Relaxed structures from a DFT study of interstitial H in amorphous In-Zn oxide (In:Zn = 1:2)

They can include metastable forms and reference structures, such as a clean host or a free molecule. Learned potentials proposed many of the starting structures, and made any amorphous part.

A periodic cell (HIn24O84Zn48, charge -1), relaxed in r2SCAN:
157
Lattice="12.459 0 0 0 12.459 0 0 0 12.459" pbc="T T T"
O 5.866 1.455 0.002
Zn 1.621 4.037 0.111
In 12.374 6.843 0.107
O 4.939 5.725 0.238
Zn 1.629 10.861 0.233
In 5.196 3.563 0.269
Zn 3.344 6.857 0.335
O 7.98 11.809 0.263
Zn 11.919 1.995 0.376
Zn 8.22 2.293 0.436
Zn 2.816 1.564 0.675
O 10.134 2.976 0.687
O 7.325 4.106 0.715
Zn 7.844 9.811 0.805
Zn 4.662 9.358 0.883
In 9.48 4.949 1.052
Zn 11.502 9.512 1.131
In 9.926 12.236 1.088
In 6.586 6.651 1.153
O 12.453 11.163 1.238
O 5.231 11.266 1.179
O 11.519 5.383 1.254
O 8.715 6.896 1.305
O 1.244 2.509 1.358
Zn 6.652 0.218 1.521
O 2.815 9.932 1.481
O 9.671 10.149 1.531
O 6.42 8.74 1.644
O 0.188 8.082 1.909
O 11.4 0.975 2.024
O 8.552 1.263 2.103
O 3.66 7.276 2.176
O 4.958 3.734 2.41
Zn 2.058 8.38 2.429
O 3.517 1.099 2.496
In 3.714 11.486 2.676
In 10.296 2.608 2.819
Zn 3.778 5.356 2.756
Zn 6.912 4.147 2.886
O 1.8 4.972 2.999
Zn 12.257 5.244 2.978
O 8.965 4.34 3.076
In 0.128 12.007 3.112
O 6.789 6.12 3.21
In 1.497 2.852 3.371
Zn 9.24 10.037 3.399
O 6.34 0.435 3.487
Zn 6.266 9.117 3.526
Zn 8.694 6.572 3.594
Zn 11.622 8.231 3.699
O 11.942 3.482 3.808
O 9.947 11.834 3.79
In 4.893 2.096 3.889
O 2.058 11.437 4.02
O 9.634 8.23 4.117
O 4.716 10.326 4.087
In 8.332 0.621 4.242
O 12.059 10.113 4.153
O 2.045 8.235 4.435
O 0.645 1.123 4.459
Zn 1.852 6.239 4.55
O 12.141 6.525 4.451
O 7.591 10.183 4.504
O 6.556 3.312 4.746
O 3.901 5.639 4.7
O 9.671 2.158 4.852
O 2.983 2.709 4.851
Zn 5.735 6.169 4.853
Zn 3.856 8.661 4.853
Zn 8.575 3.807 5.149
O 5.699 8.092 5.083
Zn 1.323 9.975 5.096
Zn 2.48 0.583 5.194
Zn 10.94 11.207 5.326
O 8.972 5.763 5.446
In 5.985 11.532 5.351
O 4.628 0.724 5.578
In 11.688 2.072 5.73
Zn 8.626 8.993 5.769
Zn 3.376 4.325 5.994
In 10.992 5.977 6.095
O 7.72 0.094 6.197
O 1.789 5.62 6.465
O 11.439 3.986 6.613
O 10.037 10.053 6.615
O 11.43 0.068 6.654
Zn 6.119 3.889 6.657
O 6.09 5.872 6.773
O 3.545 8.554 6.891
O 1.071 9.753 7
O 2.566 12.283 7.046
O 8.083 3.493 7.145
In 5.64 8.314 7.196
O 5.372 10.581 7.18
O 0.765 2.166 7.32
Zn 0.88 4.143 7.298
In 1.661 7.622 7.254
O 7.795 8.173 7.306
O 4.388 3.439 7.431
In 8.048 6.05 7.418
O 11.915 7.457 7.354
In 4.14 1.318 7.536
Zn 7.706 1.578 7.491
Zn 11.665 9.422 7.532
Zn 3.224 10.466 7.451
Zn 0.711 0.12 7.57
In 9.668 11.679 7.92
Zn 9.958 3.611 7.973
O 9.953 5.61 8.042
O 9.296 1.119 8.508
O 6.083 1.096 8.561
Zn 6.249 11.589 8.574
O 8.032 10.889 9.042
O 1.649 4.192 9.136
H 7.462 5.328 9.12
Zn 11.092 6.77 9.084
O 11.168 10.643 9.116
Zn 7.97 8.909 9.22
O 1.623 7.718 9.296
O 5.864 8.4 9.294
O 3.296 1.653 9.401
In 0.562 2.433 9.513
O 10.937 3.043 9.511
O 3.146 10.622 9.455
O 0.741 0.355 9.56
In 3.74 3.697 9.703
O 9.713 8.043 9.666
O 3.733 5.762 9.819
Zn 1.739 9.42 9.956
Zn 1.71 5.964 10.11
Zn 2.623 12.435 10.09
Zn 9.83 1.586 10.31
Zn 4.726 9.739 10.252
Zn 6.343 1.72 10.428
Zn 11.071 9.288 10.449
O 12.131 6.086 10.537
O 5.705 11.409 10.543
O 5.715 3.618 10.567
In 5.242 6.82 10.609
Zn 11.976 11.782 10.622
In 7.662 4.503 10.774
O 8.163 2.392 10.936
Zn 11.22 4.386 10.92
Zn 7.651 11.153 10.953
O 0.537 10.174 11.192
O 9.541 5.296 11.384
O 7.11 6.518 11.437
O 7.957 9.245 11.41
O 0.222 3.154 11.478
O 10.787 0.463 11.638
In 9.05 7.448 11.632
O 4.227 8.411 11.681
O 3.282 3.154 11.968
Zn 4.776 12.273 12.024
O 10.968 8.34 12.107
O 2.797 12.371 12.061
O 1.78 5.964 12.214

A periodic cell (HIn24O84Zn48, charge -1), relaxed in HSE06:
157
Lattice="12.459 0 0 0 12.459 0 0 0 12.459" pbc="T T T"
Zn 1.616 4.018 0.099
In 12.358 6.834 0.124
O 4.958 5.727 0.237
Zn 1.653 10.873 0.237
In 5.2 3.569 0.264
Zn 3.349 6.836 0.311
O 7.975 11.796 0.265
Zn 11.911 1.987 0.387
Zn 8.207 2.307 0.434
Zn 2.829 1.564 0.689
O 10.129 2.978 0.699
O 7.317 4.108 0.719
Zn 7.865 9.797 0.81
Zn 4.668 9.347 0.88
In 9.466 4.943 1.06
In 6.589 6.654 1.146
Zn 11.519 9.532 1.117
In 9.905 12.248 1.079
O 5.229 11.258 1.183
O 11.491 5.4 1.273
O 8.702 6.886 1.288
O 0.032 11.17 1.252
O 1.244 2.495 1.366
Zn 6.645 0.212 1.521
O 2.831 9.928 1.483
O 9.687 10.173 1.536
O 6.424 8.732 1.649
O 0.181 8.089 1.906
O 11.378 0.959 2.029
O 8.547 1.257 2.093
O 3.634 7.253 2.154
O 4.949 3.723 2.398
Zn 2.056 8.377 2.421
O 3.542 1.074 2.495
In 3.715 11.474 2.676
In 10.285 2.598 2.816
Zn 3.762 5.345 2.758
Zn 6.898 4.155 2.884
O 1.784 4.959 3.021
Zn 12.247 5.237 2.99
O 8.961 4.332 3.071
In 0.126 12.01 3.112
O 6.787 6.126 3.201
In 1.475 2.851 3.372
Zn 9.251 10.049 3.405
O 6.347 0.447 3.487
Zn 6.262 9.125 3.533
Zn 8.688 6.572 3.599
Zn 11.617 8.236 3.697
O 11.928 3.466 3.798
O 9.93 11.843 3.813
In 4.891 2.092 3.878
O 2.054 11.446 4.012
O 9.629 8.238 4.115
O 4.715 10.335 4.093
In 8.328 0.627 4.237
O 12.044 10.135 4.158
O 2.051 8.239 4.427
O 0.629 1.124 4.457
O 12.13 6.528 4.455
O 7.587 10.187 4.501
Zn 1.851 6.243 4.556
O 6.542 3.316 4.735
O 3.901 5.637 4.693
O 9.672 2.154 4.842
O 2.976 2.702 4.823
Zn 5.729 6.176 4.853
Zn 3.856 8.668 4.866
Zn 8.568 3.803 5.14
O 5.696 8.095 5.093
Zn 1.312 9.971 5.077
Zn 2.486 0.588 5.181
Zn 10.931 11.236 5.341
In 5.981 11.547 5.342
O 8.986 5.762 5.442
O 4.628 0.734 5.572
In 11.682 2.08 5.726
Zn 8.627 9.019 5.772
Zn 3.383 4.314 5.976
In 10.994 5.982 6.093
O 7.697 0.102 6.167
O 1.798 5.631 6.474
O 11.438 3.998 6.603
O 10.048 10.063 6.63
O 11.435 0.086 6.668
Zn 6.134 3.884 6.663
O 6.111 5.857 6.762
O 3.55 8.563 6.897
O 1.082 9.734 6.984
O 2.574 12.307 7.045
O 8.096 3.469 7.133
In 5.644 8.354 7.188
O 5.381 10.594 7.173
O 0.738 2.192 7.328
Zn 0.876 4.162 7.307
In 1.675 7.624 7.263
O 7.79 8.174 7.299
O 4.39 3.434 7.416
In 8.047 6.065 7.394
O 11.926 7.443 7.356
In 4.169 1.322 7.529
Zn 7.741 1.552 7.486
Zn 11.68 9.408 7.519
Zn 3.216 10.48 7.459
Zn 0.724 0.164 7.573
Zn 9.953 3.643 7.965
O 9.94 5.631 8.022
In 9.708 11.649 7.968
O 6.103 1.094 8.549
O 9.299 1.068 8.534
Zn 6.279 11.592 8.57
O 8.047 10.869 9.047
H 7.482 5.295 9.102
Zn 11.088 6.764 9.082
O 11.199 10.624 9.129
O 1.645 4.179 9.151
Zn 7.974 8.893 9.221
O 1.625 7.715 9.294
O 5.855 8.386 9.278
O 3.367 1.646 9.4
In 0.517 2.454 9.512
O 10.914 3.058 9.509
O 3.133 10.622 9.457
O 0.747 0.393 9.569
In 3.736 3.69 9.708
O 9.717 8.035 9.68
O 3.733 5.745 9.85
Zn 1.734 9.418 9.962
Zn 1.703 5.964 10.123
Zn 2.63 12.456 10.087
Zn 4.719 9.731 10.238
Zn 9.818 1.595 10.318
Zn 6.337 1.741 10.416
O 12.117 6.088 10.549
Zn 11.069 9.276 10.465
O 5.703 11.394 10.535
O 5.71 3.63 10.569
In 5.244 6.819 10.598
Zn 12 11.788 10.625
In 7.655 4.509 10.767
O 8.156 2.412 10.933
Zn 11.206 4.39 10.935
Zn 7.631 11.119 10.961
O 0.542 10.175 11.206
O 9.524 5.29 11.399
O 7.106 6.513 11.415
O 7.967 9.223 11.422
O 0.203 3.146 11.481
O 10.781 0.451 11.639
In 9.05 7.431 11.632
O 4.239 8.401 11.672
O 3.288 3.156 11.981
Zn 4.793 12.266 12.027
O 10.964 8.328 12.119
O 2.814 12.379 12.055
O 1.757 5.961 12.226
O 5.868 1.461 12.456

A periodic cell (HIn24O84Zn48, charge +1), relaxed in r2SCAN:
157
Lattice="12.459 0 0 0 12.459 0 0 0 12.459" pbc="T T T"
O 5.369 5.719 0.007
Zn 3.528 6.669 0.088
In 5.382 3.538 0.249
Zn 1.724 4.023 0.161
In 12.337 6.803 0.161
O 8.09 12.064 0.157
Zn 1.635 10.816 0.271
Zn 11.996 1.961 0.384
Zn 8.338 2.156 0.379
Zn 2.914 1.566 0.719
O 10.188 3.025 0.652
Zn 8.22 9.041 0.737
O 8.263 6.903 0.758
Zn 4.826 9.463 0.788
O 7.382 3.82 0.973
In 9.252 4.965 0.98
Zn 11.511 9.436 1.105
In 9.98 12.196 1.073
O 12.441 11.1 1.244
O 5.263 11.32 1.214
O 11.247 5.545 1.348
O 1.317 2.496 1.381
O 2.926 9.841 1.414
Zn 6.739 0.174 1.531
In 6.204 6.803 1.536
O 9.659 10.081 1.518
O 6.5 8.856 1.733
O 0.274 8.055 1.882
O 11.442 0.967 2.015
O 3.928 7.035 1.998
O 8.663 1.252 2.176
Zn 2.225 8.232 2.28
O 4.973 3.724 2.432
O 3.54 1.069 2.549
In 3.711 11.454 2.672
In 10.311 2.633 2.774
Zn 3.715 5.212 2.826
Zn 6.941 4.09 2.924
O 1.739 4.976 3.001
Zn 12.164 5.207 2.97
O 9.076 4.486 3.124
In 0.099 11.974 3.127
O 6.874 6.058 3.336
In 1.5 2.826 3.391
Zn 9.279 10.049 3.405
O 6.405 0.491 3.521
Zn 6.342 9.318 3.569
Zn 11.652 8.175 3.664
O 11.948 3.449 3.824
Zn 8.747 6.469 3.806
O 10.053 11.811 3.829
In 4.914 2.091 3.91
O 2.046 11.379 3.995
O 9.593 8.193 4.115
O 12.058 10.029 4.146
O 4.753 10.406 4.146
In 8.416 0.597 4.275
O 2.125 8.176 4.26
O 0.67 1.09 4.472
Zn 1.803 6.22 4.545
O 12.099 6.491 4.476
O 7.668 10.31 4.577
O 3.914 5.632 4.729
O 3.006 2.727 4.849
Zn 3.895 8.687 4.761
O 9.668 2.212 4.891
O 6.635 3.408 4.914
Zn 5.739 6.142 4.927
O 5.756 8.097 4.987
Zn 1.346 9.867 5.032
Zn 8.603 3.839 5.081
Zn 2.497 0.53 5.175
Zn 11.009 11.105 5.372
In 6.016 11.631 5.423
O 4.635 0.769 5.62
O 8.951 5.696 5.642
In 11.707 2.061 5.721
Zn 8.628 9.037 5.778
Zn 3.369 4.311 6.012
In 11.002 5.93 6.158
O 7.757 0.193 6.265
O 1.772 5.605 6.45
O 11.462 0.041 6.642
O 11.432 3.956 6.661
O 3.517 8.61 6.742
O 10.015 10.052 6.697
Zn 6.112 3.986 6.812
O 6.109 5.992 6.88
O 1.022 9.69 6.952
O 2.586 12.266 7.043
In 5.648 8.366 7.065
In 1.67 7.608 7.2
O 5.429 10.567 7.218
O 0.784 2.157 7.323
Zn 0.906 4.118 7.319
O 11.948 7.398 7.394
O 7.764 8.296 7.397
Zn 3.234 10.463 7.443
O 4.365 3.47 7.495
Zn 0.739 0.129 7.57
In 4.1 1.341 7.573
Zn 7.646 1.611 7.634
In 8.046 6.162 7.61
Zn 11.644 9.391 7.601
O 7.829 3.662 7.922
In 9.733 11.822 7.889
Zn 10.047 3.503 8.037
O 9.919 5.527 8.187
O 9.425 1.329 8.377
O 6.022 1.026 8.625
Zn 6.262 11.53 8.672
H 4.007 7.845 8.953
Zn 8.48 9.19 9.018
O 1.687 4.209 9.138
Zn 11.235 6.634 9.08
O 4.942 8.136 9.07
O 8.129 11.063 9.13
O 1.93 7.67 9.245
O 11.137 10.642 9.154
O 3.223 1.663 9.438
O 9.949 8.062 9.516
O 3.084 10.601 9.459
O 0.754 0.329 9.551
In 0.652 2.421 9.554
O 11.029 3.008 9.608
In 3.764 3.676 9.778
O 7.397 6.246 9.786
Zn 1.653 9.377 9.889
In 7.838 4.137 10.105
Zn 2.61 12.411 10.127
O 3.728 5.702 10.166
Zn 1.712 5.936 10.164
Zn 9.928 1.503 10.3
Zn 4.566 9.686 10.368
Zn 6.314 1.603 10.491
O 5.826 3.589 10.488
In 5.499 6.626 10.532
O 12.154 6.023 10.61
Zn 11.151 9.27 10.552
O 5.699 11.234 10.602
Zn 12.006 11.755 10.611
O 8.201 2.204 10.876
Zn 11.231 4.29 11.07
Zn 7.626 10.998 11.132
In 8.968 7.173 11.18
O 7.882 9.029 11.228
O 0.525 10.085 11.204
O 9.407 5.084 11.262
O 0.334 3.147 11.526
O 10.891 0.458 11.652
O 4.546 8.279 11.735
O 3.417 3.176 12.042
Zn 4.766 12.242 12.028
O 10.825 8.229 12.126
O 2.789 12.341 12.098
O 1.786 5.958 12.311
O 5.83 1.405 12.427

A periodic cell (HIn24O84Zn48, charge +1), relaxed in HSE06:
157
Lattice="12.459 0 0 0 12.459 0 0 0 12.459" pbc="T T T"
Zn 1.711 4.007 0.145
Zn 3.526 6.664 0.081
In 5.377 3.54 0.243
In 12.33 6.799 0.172
O 8.083 12.069 0.158
Zn 1.661 10.817 0.274
Zn 11.985 1.949 0.391
Zn 8.319 2.177 0.384
Zn 2.919 1.562 0.721
O 10.178 3.027 0.661
O 8.268 6.895 0.764
Zn 8.235 9.026 0.757
Zn 4.825 9.432 0.796
O 7.367 3.837 0.974
In 9.247 4.963 0.987
Zn 11.526 9.456 1.107
In 9.954 12.21 1.075
O 5.26 11.295 1.211
O 11.244 5.533 1.337
O 0.022 11.103 1.259
O 1.315 2.483 1.385
O 2.936 9.83 1.424
Zn 6.721 0.167 1.524
In 6.209 6.789 1.524
O 9.666 10.102 1.52
O 6.5 8.83 1.741
O 0.265 8.051 1.886
O 11.42 0.949 2.019
O 3.926 7.023 1.984
O 8.66 1.266 2.176
Zn 2.218 8.227 2.287
O 4.963 3.71 2.422
O 3.558 1.038 2.535
In 3.716 11.438 2.671
In 10.304 2.627 2.77
Zn 3.706 5.206 2.827
Zn 6.925 4.093 2.925
O 1.727 4.971 3.012
Zn 12.151 5.212 2.975
O 9.078 4.49 3.114
In 0.109 11.981 3.121
O 6.866 6.064 3.327
In 1.474 2.832 3.386
Zn 9.268 10.067 3.406
O 6.402 0.501 3.504
Zn 6.329 9.305 3.578
Zn 11.641 8.187 3.674
O 11.934 3.443 3.81
Zn 8.738 6.477 3.81
O 10.011 11.827 3.845
In 4.901 2.077 3.885
O 2.046 11.391 3.986
O 9.587 8.207 4.111
O 12.042 10.06 4.147
O 4.747 10.404 4.15
In 8.399 0.628 4.269
O 2.125 8.177 4.266
O 0.651 1.096 4.468
O 12.084 6.495 4.48
Zn 1.798 6.216 4.551
O 7.65 10.298 4.58
O 3.915 5.625 4.723
O 2.995 2.718 4.812
Zn 3.889 8.685 4.785
O 9.672 2.221 4.885
O 6.642 3.411 4.903
Zn 5.736 6.141 4.931
O 5.745 8.091 5.003
Zn 1.333 9.872 5.013
Zn 8.606 3.853 5.058
Zn 2.498 0.54 5.163
Zn 10.986 11.144 5.371
In 6.011 11.64 5.405
O 4.631 0.774 5.602
O 8.962 5.707 5.641
In 11.697 2.066 5.723
Zn 8.635 9.062 5.785
Zn 3.379 4.294 5.991
O 7.71 0.223 6.217
In 11 5.938 6.158
O 1.782 5.611 6.458
O 11.476 0.051 6.654
O 11.422 3.968 6.656
O 10.033 10.062 6.707
Zn 6.135 3.978 6.814
O 3.526 8.609 6.766
O 6.133 5.973 6.874
O 1.038 9.667 6.935
O 2.599 12.286 7.04
In 5.66 8.398 7.06
In 1.682 7.605 7.21
O 5.445 10.578 7.21
O 0.749 2.181 7.333
Zn 0.901 4.135 7.326
O 11.957 7.385 7.39
O 7.763 8.296 7.397
Zn 3.232 10.474 7.448
O 4.377 3.456 7.471
Zn 0.759 0.169 7.574
In 4.147 1.335 7.561
Zn 7.688 1.58 7.635
In 8.044 6.173 7.606
Zn 11.664 9.375 7.579
O 7.86 3.647 7.942
Zn 10.034 3.548 8.038
In 9.807 11.784 7.952
O 9.91 5.562 8.172
O 9.439 1.263 8.404
O 6.054 1.019 8.613
Zn 6.301 11.531 8.665
H 4.038 7.84 8.919
Zn 8.475 9.164 9.033
Zn 11.234 6.641 9.083
O 4.965 8.122 9.055
O 8.158 11.04 9.134
O 1.677 4.183 9.155
O 1.884 7.663 9.248
O 11.191 10.622 9.164
O 3.326 1.64 9.434
O 9.953 8.06 9.547
O 3.087 10.6 9.46
O 0.764 0.372 9.563
In 0.581 2.444 9.553
O 10.985 3.028 9.615
In 3.754 3.66 9.776
O 7.385 6.245 9.789
Zn 1.669 9.379 9.896
In 7.823 4.146 10.11
O 3.727 5.684 10.138
Zn 2.622 12.432 10.121
Zn 1.703 5.929 10.171
Zn 9.904 1.506 10.317
Zn 4.582 9.678 10.348
Zn 6.302 1.621 10.48
O 5.817 3.604 10.486
In 5.485 6.605 10.521
O 12.136 6.021 10.625
Zn 11.167 9.259 10.57
O 5.71 11.223 10.591
Zn 12.041 11.76 10.624
O 8.185 2.227 10.879
Zn 11.208 4.299 11.093
Zn 7.628 10.986 11.137
In 8.967 7.169 11.193
O 7.902 9.022 11.249
O 0.538 10.084 11.215
O 9.377 5.09 11.272
O 0.307 3.138 11.528
O 10.883 0.442 11.652
O 4.545 8.271 11.715
O 3.417 3.182 12.043
Zn 4.782 12.226 12.029
O 10.833 8.227 12.146
O 2.806 12.34 12.089
O 1.776 5.958 12.31
O 5.817 1.411 12.419
O 5.371 5.72 12.456

A periodic cell (HIn24O84Zn48, charge -1), relaxed in r2SCAN:
157
Lattice="12.459 0 0 0 12.459 0 0 0 12.459" pbc="T T T"
O 5.786 1.45 0.026
In 5.371 3.606 0.224
Zn 1.647 4.011 0.212
In 12.247 6.845 0.182
Zn 1.668 10.72 0.204
O 8.093 12.154 0.181
Zn 11.998 1.893 0.345
Zn 8.306 2.167 0.387
O 10.217 3.051 0.586
Zn 2.888 1.584 0.724
Zn 4.786 9.397 0.712
O 8.26 6.899 0.826
Zn 8.202 9.018 0.898
O 7.363 3.852 0.976
In 9.238 4.973 0.975
Zn 11.505 9.487 1.079
In 9.956 12.221 1.15
O 0.035 11.114 1.209
O 5.23 11.263 1.154
O 1.29 2.509 1.418
O 11.216 5.569 1.399
O 2.92 9.806 1.418
Zn 6.671 0.151 1.487
In 6.156 6.744 1.475
O 9.659 10.11 1.554
O 6.407 8.796 1.78
O 3.878 6.965 1.867
O 0.237 8.084 1.888
O 11.464 0.973 2.022
O 8.703 1.379 2.191
Zn 2.216 8.184 2.261
O 4.954 3.771 2.42
O 3.567 1.034 2.494
In 10.36 2.683 2.748
In 3.707 11.415 2.65
Zn 3.656 5.236 2.84
Zn 6.949 4.092 2.936
Zn 12.164 5.315 3.03
O 9.076 4.515 3.1
O 1.705 5.051 3.122
In 0.177 11.99 3.101
O 6.85 6.088 3.327
O 6.403 0.452 3.433
In 1.454 2.902 3.426
Zn 9.212 10.089 3.436
Zn 6.269 9.2 3.641
Zn 11.65 8.239 3.671
In 4.915 2.064 3.829
O 11.925 3.528 3.834
Zn 8.75 6.494 3.782
O 9.943 11.862 3.795
O 2.072 11.421 4.012
O 9.611 8.213 4.057
O 12.055 10.109 4.128
O 4.741 10.403 4.141
O 2.094 8.252 4.233
In 8.37 0.743 4.259
O 0.655 1.137 4.467
O 12.143 6.58 4.548
O 7.611 10.222 4.591
O 3.89 5.666 4.734
Zn 1.806 6.335 4.724
O 3.019 2.742 4.802
O 6.783 3.191 4.786
Zn 3.814 8.764 4.849
O 9.71 2.263 4.894
Zn 5.719 6.192 4.922
Zn 8.703 3.907 5.061
O 5.622 8.107 5.148
Zn 1.315 9.897 5.105
Zn 2.504 0.598 5.177
Zn 10.957 11.187 5.33
In 6.018 11.645 5.376
O 4.678 0.825 5.573
O 9.05 5.739 5.612
In 11.689 2.062 5.773
Zn 8.657 9.009 5.784
Zn 3.435 4.291 5.999
O 7.743 0.206 6.203
In 11.072 6.038 6.252
O 11.355 0.094 6.629
O 1.899 5.611 6.602
O 10.096 9.999 6.646
Zn 6.239 3.663 6.688
O 11.465 4.019 6.683
O 6.275 5.575 6.662
O 3.344 8.807 6.794
O 0.898 10.332 6.96
O 2.619 12.437 7.054
O 7.694 8.218 7.244
In 5.515 8.575 7.226
O 5.377 10.73 7.195
O 0.749 2.146 7.337
Zn 0.944 4.092 7.304
O 4.427 3.441 7.465
H 5.048 6.074 7.544
O 12.02 7.443 7.539
Zn 3.023 10.594 7.457
Zn 0.671 12.355 7.517
In 4.162 1.336 7.593
In 8.026 6.16 7.554
Zn 11.788 9.368 7.564
Zn 7.752 1.517 7.659
O 7.962 3.544 7.927
In 2.312 7.273 7.918
In 9.745 11.63 7.962
Zn 10.056 3.611 8.057
O 4.529 6.752 8.074
O 9.903 5.59 8.186
O 9.413 1.087 8.51
O 6.071 1.055 8.603
Zn 6.295 11.558 8.667
Zn 11.102 6.766 9.142
Zn 7.952 9.018 9.103
O 1.671 4.138 9.172
O 11.178 10.567 9.189
O 8.097 10.957 9.17
O 5.939 8.723 9.306
O 0.721 0.267 9.52
O 3.281 1.633 9.486
In 0.56 2.346 9.507
O 9.656 8.06 9.549
O 3.058 10.566 9.475
O 10.952 2.977 9.617
O 7.279 6.169 9.709
In 3.711 3.664 9.848
Zn 1.73 9.147 9.809
In 7.752 4.116 10.082
Zn 2.579 12.39 10.109
In 5.31 6.846 10.194
Zn 1.519 5.739 10.32
Zn 4.676 9.827 10.3
Zn 9.887 1.423 10.35
O 3.508 5.744 10.38
Zn 6.28 1.534 10.516
O 5.752 3.523 10.465
Zn 10.907 9.257 10.52
O 12.061 6.019 10.622
O 5.719 11.467 10.629
Zn 12.079 11.632 10.66
O 8.16 2.208 10.893
Zn 11.132 4.223 11.121
In 8.746 7.159 11.204
O 0.635 9.938 11.154
Zn 7.616 11.017 11.178
O 9.322 5.096 11.257
O 0.314 3.112 11.497
O 7.836 9.086 11.462
O 4.338 8.341 11.589
O 10.924 0.387 11.671
O 3.377 3.224 12.084
O 10.775 8.271 12.123
Zn 4.683 12.304 12.059
O 2.723 12.364 12.098
O 5.444 5.788 12.268
O 1.665 5.932 12.402
Zn 3.519 6.573 12.386

A periodic cell (HIn24O84Zn48, charge -1), relaxed in HSE06:
157
Lattice="12.459 0 0 0 12.459 0 0 0 12.459" pbc="T T T"
O 5.784 1.458 0.022
In 5.372 3.608 0.224
Zn 1.634 3.997 0.203
In 12.243 6.845 0.187
Zn 1.695 10.731 0.212
O 8.09 12.152 0.181
Zn 11.985 1.882 0.347
Zn 8.287 2.182 0.387
O 10.205 3.05 0.595
Zn 2.895 1.584 0.733
Zn 4.788 9.376 0.725
O 8.259 6.885 0.82
Zn 8.226 8.998 0.901
O 7.353 3.863 0.977
In 9.236 4.968 0.975
Zn 11.53 9.505 1.078
In 9.938 12.229 1.145
O 0.073 11.121 1.226
O 5.235 11.249 1.16
O 1.291 2.497 1.422
O 11.215 5.562 1.384
O 2.933 9.803 1.434
Zn 6.665 0.146 1.49
In 6.158 6.738 1.471
O 9.668 10.126 1.552
O 6.416 8.777 1.785
O 3.877 6.956 1.858
O 0.235 8.076 1.893
O 11.444 0.96 2.023
O 8.702 1.379 2.189
Zn 2.214 8.185 2.272
O 4.946 3.757 2.413
O 3.594 1.013 2.484
In 10.351 2.674 2.742
In 3.715 11.408 2.651
Zn 3.651 5.233 2.843
Zn 6.935 4.098 2.932
Zn 12.156 5.315 3.028
O 9.079 4.518 3.088
O 1.698 5.042 3.131
In 0.177 11.998 3.099
O 6.842 6.092 3.319
O 6.411 0.465 3.433
In 1.432 2.903 3.421
Zn 9.221 10.1 3.435
Zn 6.267 9.207 3.645
Zn 11.646 8.244 3.677
In 4.913 2.055 3.817
O 11.912 3.52 3.813
Zn 8.743 6.496 3.784
O 9.931 11.872 3.81
O 2.072 11.44 3.997
O 9.607 8.22 4.055
O 12.043 10.129 4.127
O 4.743 10.412 4.143
O 2.101 8.257 4.246
In 8.371 0.75 4.253
O 0.637 1.142 4.464
O 12.131 6.576 4.551
O 7.61 10.228 4.584
O 3.892 5.66 4.73
Zn 1.8 6.333 4.73
O 3.007 2.73 4.77
O 6.776 3.206 4.778
O 9.715 2.265 4.885
Zn 5.713 6.2 4.925
Zn 3.818 8.778 4.868
Zn 8.695 3.908 5.037
Zn 1.307 9.916 5.083
Zn 2.51 0.611 5.168
O 5.624 8.112 5.157
Zn 10.948 11.213 5.34
In 6.022 11.658 5.369
O 4.679 0.828 5.561
O 9.05 5.739 5.609
In 11.682 2.066 5.771
Zn 8.655 9.035 5.788
Zn 3.436 4.273 5.977
O 7.724 0.233 6.171
In 11.057 6.039 6.244
O 11.357 0.11 6.64
O 1.912 5.608 6.615
Zn 6.244 3.669 6.688
O 11.46 4.029 6.676
O 6.283 5.579 6.665
O 10.098 10.018 6.654
O 3.365 8.819 6.811
O 0.902 10.346 6.947
O 2.63 12.457 7.052
O 7.7 8.217 7.243
In 5.53 8.599 7.224
O 5.423 10.733 7.184
O 0.717 2.159 7.347
Zn 0.934 4.106 7.322
O 4.431 3.421 7.435
H 5.08 6.088 7.534
In 8.02 6.171 7.547
O 11.965 7.439 7.527
Zn 11.801 9.363 7.543
Zn 2.981 10.599 7.47
Zn 0.681 12.391 7.514
In 4.194 1.329 7.585
Zn 7.781 1.495 7.661
O 7.959 3.526 7.935
In 2.379 7.259 7.92
In 9.782 11.606 8.001
Zn 10.046 3.627 8.051
O 4.556 6.759 8.063
O 9.874 5.591 8.18
O 9.421 1.045 8.531
O 6.092 1.047 8.592
Zn 6.325 11.558 8.669
Zn 11.084 6.753 9.137
Zn 7.949 9.007 9.109
O 1.665 4.106 9.193
O 11.2 10.546 9.206
O 8.119 10.939 9.179
O 5.938 8.709 9.302
O 0.73 0.297 9.529
O 3.378 1.613 9.495
In 0.502 2.357 9.508
O 3.057 10.569 9.476
O 10.924 2.986 9.62
O 9.641 8.038 9.578
O 7.263 6.161 9.71
Zn 1.743 9.143 9.83
In 3.7 3.644 9.871
In 7.737 4.114 10.073
Zn 2.588 12.41 10.108
In 5.302 6.842 10.188
Zn 1.509 5.723 10.324
Zn 4.679 9.822 10.287
Zn 9.866 1.426 10.366
O 3.515 5.73 10.354
Zn 6.263 1.55 10.504
O 5.744 3.535 10.469
Zn 10.883 9.242 10.529
O 12.047 6.02 10.626
O 5.723 11.454 10.626
Zn 12.103 11.63 10.66
O 8.146 2.222 10.891
Zn 11.116 4.232 11.127
In 8.709 7.135 11.201
O 0.656 9.947 11.169
Zn 7.608 11 11.186
O 9.293 5.089 11.26
O 0.292 3.105 11.498
O 7.844 9.069 11.471
O 4.339 8.337 11.579
O 10.919 0.374 11.672
O 3.379 3.233 12.092
O 10.799 8.281 12.141
Zn 4.705 12.293 12.066
O 2.746 12.369 12.095
O 5.443 5.789 12.272
O 1.657 5.93 12.39
Zn 3.519 6.568 12.378
